Relaxed structures: P2/c ScNbO4(110) on F-43m GaSb(110)

2 cells of ScNbO4(110) on 3 of GaSb(110), with [1-10] along [1-1-2]; the film is strained by +4.1% and +0.4% in the plane and −2.0% along its normal. The learned potential PET-MAD placed the film on the substrate, for up to three pairs of terminations. DFT then relaxed up to 6 Å on each side of the interface, with the rest of the substrate held and the rest of the film rigid, and the same atoms of each slab alone.

The interface (33 Ga, 20 Nb, 80 O, 33 Sb and 20 Sc atoms), relaxed in r2SCAN+rVV10:
186
Lattice="4.3202 6.1097 0 -8.6404 6.1097 0 0 0 56" pbc="T T F"
Sb -2.166 1.736 7.093
Sb -6.486 7.846 7.093
Sb -2.166 7.846 7.093
Ga -0.007 0.458 7.873
Ga -4.328 6.568 7.873
Ga -0.007 6.568 7.873
Ga -2.155 3.026 9.431
Ga -6.476 9.136 9.431
Ga -2.156 9.136 9.431
Sb -4.317 4.568 9.559
Sb 0.003 4.568 9.559
Sb -4.317 10.677 9.559
Ga 0.003 0.015 11.702
Sb -2.157 1.552 11.666
Ga -4.317 6.124 11.702
Ga 0.003 6.124 11.702
Sb -6.477 7.662 11.666
Sb -2.157 7.662 11.666
Ga -2.16 3.055 13.848
Ga 2.16 3.055 13.848
Sb -4.32 4.582 13.848
Sb 0 4.582 13.848
Ga -2.16 9.165 13.848
Sb -4.32 10.692 13.848
Ga 0 0 16.008
Sb -2.16 1.527 16.008
Ga -4.32 6.11 16.008
Ga 0 6.11 16.008
Sb -6.48 7.637 16.008
Sb -2.16 7.637 16.008
Ga -2.16 3.055 18.168
Ga 2.16 3.055 18.168
Sb -4.32 4.582 18.168
Sb 0 4.582 18.168
Ga -2.16 9.165 18.168
Sb -4.32 10.692 18.168
Ga 0 0 20.328
Sb -2.16 1.527 20.328
Ga -4.32 6.11 20.328
Ga 0 6.11 20.328
Sb -6.48 7.637 20.328
Sb -2.16 7.637 20.328
Ga -2.16 3.055 22.488
Ga 2.16 3.055 22.488
Sb -4.32 4.582 22.488
Sb 0 4.582 22.488
Ga -2.16 9.165 22.488
Sb -4.32 10.692 22.488
Ga -4.333 6.116 24.624
Ga -0.017 6.129 24.632
Sb -6.485 7.638 24.626
Sb 2.178 7.613 24.624
Sb -2.185 7.656 24.674
Ga -4.307 12.187 24.69
Sb -4.329 4.518 26.711
Ga -2.188 2.993 26.782
Sb -0.011 4.538 26.761
Ga -6.466 9.176 26.753
Ga -2.202 9.187 26.849
Sb -4.356 10.724 26.92
Ga 0.065 6.491 28.493
Ga -4.301 6.137 28.743
Ga -0.067 0.345 28.896
Sb -6.413 7.685 28.872
Sb -2.203 7.666 29.033
Sb -2.212 1.862 29.157
O -4.125 5.271 30.416
O 0.038 0.098 30.898
O 1.405 3.564 31.323
O -0.122 8.65 31.528
Nb 1.04 1.775 31.645
Sc 2.908 4.913 31.668
Nb -3.681 4.199 31.807
Sc -1.835 7.879 31.984
O -1.859 4.348 32.121
O -6.003 7.317 32.216
O 1.812 6.408 32.282
O -2.69 9.63 32.258
O -0.074 1.965 33.214
O -4.479 4.971 33.344
O -0.775 6.871 33.421
O -5.093 10.211 33.382
Sc -1.011 3.747 33.847
Nb 1.163 6.854 33.925
O -3.324 7.611 33.926
Sc -5.252 6.784 33.999
Nb -3.143 10 34.012
O -2.926 2.635 34.057
O 0.834 4.657 34.185
O -7.177 5.718 34.191
O -1.606 9.216 34.943
O -2.219 5.147 35.017
O 2.706 6.214 34.983
O -6.515 8.271 34.961
Nb 2.385 4.008 35.14
Sc 0.244 1.029 35.185
Sc -4.068 3.998 35.227
Nb -1.876 6.968 35.184
O -4.293 9.867 35.726
O -0.671 2.811 35.817
O 0.013 6.898 35.77
O -4.92 5.857 35.852
O 1.745 4.384 36.882
O -2.575 7.439 36.882
O -3.243 3.362 36.982
O -7.563 6.417 36.982
Sc 0.85 6.224 37.521
Sc -3.471 9.279 37.521
Nb -1.297 3.223 37.563
Nb -5.617 6.278 37.563
O -0.998 5.067 37.734
O -5.318 8.122 37.734
O 2.708 7.134 37.758
O -1.612 10.189 37.758
O 0.252 2.548 38.556
O -4.069 5.603 38.556
O -0.36 7.671 38.579
O -4.681 10.726 38.579
Nb -0.066 0.353 38.754
Nb -4.386 3.407 38.754
Sc 2.11 3.46 38.794
Sc -2.211 6.515 38.794
O -2.439 3.268 39.332
O -6.76 6.322 39.332
O 1.214 5.299 39.435
O -3.106 8.354 39.435
O -0.718 0.8 40.48
O -5.038 3.855 40.48
O -1.385 5.888 40.58
O -5.705 8.943 40.58
Sc -1.613 2.64 41.119
Sc -5.934 5.695 41.119
Nb 0.56 5.749 41.161
Nb -3.76 8.804 41.161
O 0.859 7.593 41.332
O -3.461 10.648 41.332
O 0.246 3.55 41.356
O -4.075 6.605 41.356
O -2.823 4.088 42.177
O 2.109 5.074 42.153
O -7.143 7.142 42.177
O -2.211 8.129 42.153
Nb 1.792 2.879 42.352
Nb -2.528 5.933 42.352
Sc 3.967 5.986 42.392
Sc -0.353 9.041 42.392
O -0.582 5.794 42.93
O -4.902 8.849 42.93
O -1.249 1.715 43.033
O -5.569 4.77 43.033
O 1.137 3.325 44.064
O -3.184 6.38 44.064
O 0.504 8.394 44.181
O -3.816 11.449 44.181
Sc 0.245 5.14 44.7
Sc -4.076 8.195 44.7
Nb -1.887 2.115 44.771
Nb -6.207 5.169 44.771
O -1.624 3.958 44.948
O -5.944 7.013 44.948
O 2.114 6.004 44.957
O -2.206 9.059 44.957
O -0.321 1.441 45.726
O -4.641 4.496 45.726
O -0.941 6.56 45.744
O -5.261 9.615 45.744
Sc 1.497 2.398 45.946
Nb 3.683 5.349 45.935
Sc -2.823 5.453 45.946
Nb -0.637 8.404 45.935
O 0.51 4.124 46.584
O -3.81 7.179 46.584
O 1.315 8.126 46.579
O -3.005 11.181 46.579
O 3.175 5.807 47.652
O -1.145 8.861 47.652
O -2.069 5.113 47.773
O -6.389 8.168 47.773
Nb -0.439 4.43 48.187
Nb -4.759 7.485 48.187
Sc 2.026 7.274 48.256
Sc -2.294 10.329 48.256
O -1.005 2.739 48.84
O -5.325 5.794 48.84
O 0.598 5.841 48.907
O -3.722 8.896 48.907

The strained slab of P2/c ScNbO4(110) alone (20 Nb, 80 O and 20 Sc atoms), relaxed in r2SCAN+rVV10:
120
Lattice="4.3202 6.1097 0 -8.6404 6.1097 0 0 0 32" pbc="T T F"
O -0.103 0.271 7.04
O -4.423 3.325 7.04
O 1.502 3.375 7.104
O -2.819 6.43 7.104
Sc 2.797 4.944 7.674
Sc -1.523 7.999 7.674
Nb 0.931 1.687 7.755
Nb -3.389 4.742 7.755
O -1.764 4.069 8.193
O -6.084 7.123 8.193
O 1.646 6.402 8.297
O -2.675 9.457 8.297
O -0.005 1.989 9.363
O -4.325 5.044 9.363
O -0.816 7.153 9.372
O -5.136 10.208 9.372
Sc -1.003 3.711 10.015
Sc -5.323 6.766 10.015
Nb 1.131 6.862 10.013
Nb -3.189 9.916 10.013
O -2.879 2.597 10.219
O 0.815 4.671 10.234
O -7.199 5.652 10.219
O -3.505 7.726 10.234
O -2.192 5.212 11.008
O 2.709 6.215 10.997
O -6.513 8.267 11.008
O -1.611 9.27 10.997
Sc 0.258 0.967 11.25
Sc -4.063 4.022 11.25
Nb 2.39 4.002 11.185
Nb -1.93 7.057 11.185
O -0.007 6.877 11.777
O -4.327 9.931 11.777
O -0.639 2.783 11.892
O -4.959 5.838 11.892
O 1.745 4.392 12.924
O -2.576 7.447 12.924
O -3.243 3.37 13.024
O -7.563 6.425 13.024
Nb -1.297 3.231 13.605
Sc 0.849 6.232 13.564
Nb -5.618 6.286 13.605
Sc -3.471 9.287 13.564
O -0.999 5.075 13.777
O 2.708 7.142 13.801
O -5.319 8.13 13.777
O -1.612 10.197 13.801
O 0.251 2.556 14.598
O -4.069 5.611 14.598
O -0.361 7.679 14.621
O -4.681 10.734 14.621
Nb -0.066 0.36 14.796
Nb -4.386 3.415 14.796
Sc 2.109 3.468 14.837
Sc -2.211 6.523 14.837
O -2.44 3.275 15.374
O -6.76 6.33 15.374
O 1.214 5.307 15.478
O -3.106 8.361 15.478
O -0.718 0.808 16.522
O -5.038 3.863 16.522
O -1.386 5.896 16.622
O -5.706 8.951 16.622
Sc -1.614 2.648 17.162
Sc -5.934 5.703 17.162
Nb 0.56 5.757 17.203
Nb -3.76 8.812 17.203
O 0.245 3.558 17.399
O -4.075 6.613 17.399
O 0.859 7.601 17.375
O -3.461 10.656 17.375
O -2.824 4.095 18.219
O 2.109 5.082 18.196
O -7.144 7.15 18.219
O -2.212 8.137 18.196
Nb 1.791 2.886 18.394
Nb -2.529 5.941 18.394
Sc 3.967 5.994 18.435
Sc -0.354 9.049 18.435
O -0.582 5.801 18.973
O -4.903 8.856 18.973
O -1.249 1.723 19.076
O -5.569 4.778 19.076
O 1.136 3.333 20.106
O -3.184 6.387 20.106
O 0.504 8.402 20.223
O -3.816 11.457 20.223
Sc 0.244 5.148 20.742
Sc -4.076 8.203 20.742
Nb -1.887 2.122 20.814
Nb -6.207 5.177 20.814
O -1.624 3.966 20.991
O 2.114 6.012 20.999
O -5.945 7.02 20.991
O -2.206 9.067 20.999
O -0.321 1.449 21.768
O -4.642 4.504 21.768
O -0.942 6.568 21.787
O -5.262 9.623 21.787
Sc 1.497 2.406 21.988
Nb 3.682 5.357 21.978
Sc -2.823 5.461 21.988
Nb -0.638 8.412 21.978
O 0.509 4.132 22.626
O -3.811 7.187 22.626
O 1.314 8.134 22.621
O -3.006 11.189 22.621
O 3.175 5.814 23.695
O -1.145 8.869 23.695
O -2.07 5.12 23.815
O -6.39 8.175 23.815
Nb -0.439 4.438 24.23
Nb -4.759 7.493 24.23
Sc 2.025 7.282 24.298
Sc -2.295 10.336 24.298
O -1.006 2.747 24.883
O -5.326 5.802 24.883
O 0.598 5.849 24.949
O -3.722 8.904 24.949
